Relaxed surfaces of ZrN (Fm-3m)

Miller indices refer to the conventional cell with roughly a = 4.6 Å. A slab's termination, or an adsorbate's site, needn't be the most stable one. Unless it was free, the lattice is the bulk crystal's, which may come from another functional.

A (100) slab with N added as an adsorbate (N17Zr16), relaxed in RPBE with the first 16 atoms held:
33
Lattice="6.5316 0 0 0 6.5316 0 0 0 21.9278" pbc="T T F"
N 1.633 1.633 6.203
N 4.899 1.633 6.203
N 1.633 4.899 6.203
N 4.899 4.899 6.203
Zr 0 0 6.367
Zr 3.266 0 6.367
Zr 0 3.266 6.367
Zr 3.266 3.266 6.367
N 0 0 8.529
N 3.266 0 8.529
N 0 3.266 8.529
N 3.266 3.266 8.529
Zr 1.633 1.633 8.583
Zr 4.899 1.633 8.583
Zr 1.633 4.899 8.583
Zr 4.899 4.899 8.583
Zr 0.057 0 10.825
Zr 3.208 0 10.825
Zr 0.066 3.266 10.838
Zr 3.2 3.266 10.838
N 4.899 1.652 10.916
N 4.899 4.879 10.916
N 1.633 1.643 10.968
N 1.633 4.889 10.968
N 3.429 0 12.991
N 6.368 0 12.991
Zr 4.899 1.638 13.033
Zr 4.899 4.894 13.033
N 3.291 3.266 13.244
N 6.506 3.266 13.244
Zr 1.633 1.491 13.472
Zr 1.633 5.041 13.472
N 1.633 0 14.814

A (100) slab with N added as an adsorbate (N17Zr16), relaxed in RPBE with the first 16 atoms held:
33
Lattice="6.5316 0 0 0 6.5316 0 0 0 21.9278" pbc="T T F"
N 1.633 1.633 6.203
N 4.899 1.633 6.203
N 1.633 4.899 6.203
N 4.899 4.899 6.203
Zr 0 0 6.367
Zr 3.266 0 6.367
Zr 0 3.266 6.367
Zr 3.266 3.266 6.367
N 0 0 8.529
N 3.266 0 8.529
N 0 3.266 8.529
N 3.266 3.266 8.529
Zr 1.633 1.633 8.583
Zr 4.899 1.633 8.583
Zr 1.633 4.899 8.583
Zr 4.899 4.899 8.583
Zr 0.001 0.001 10.745
Zr 3.265 0.001 10.84
Zr 0.001 3.265 10.84
Zr 3.265 3.265 10.796
N 1.645 1.645 10.95
N 4.887 1.645 10.95
N 1.645 4.887 10.95
N 4.887 4.887 10.951
N 6.531 6.531 12.84
Zr 1.629 1.629 13.137
Zr 4.901 1.633 13.135
Zr 1.633 4.901 13.135
Zr 4.898 4.898 13.132
N 3.267 3.267 13.215
N 6.531 3.269 13.213
N 3.269 6.531 13.213
N 0.016 0.016 14.243
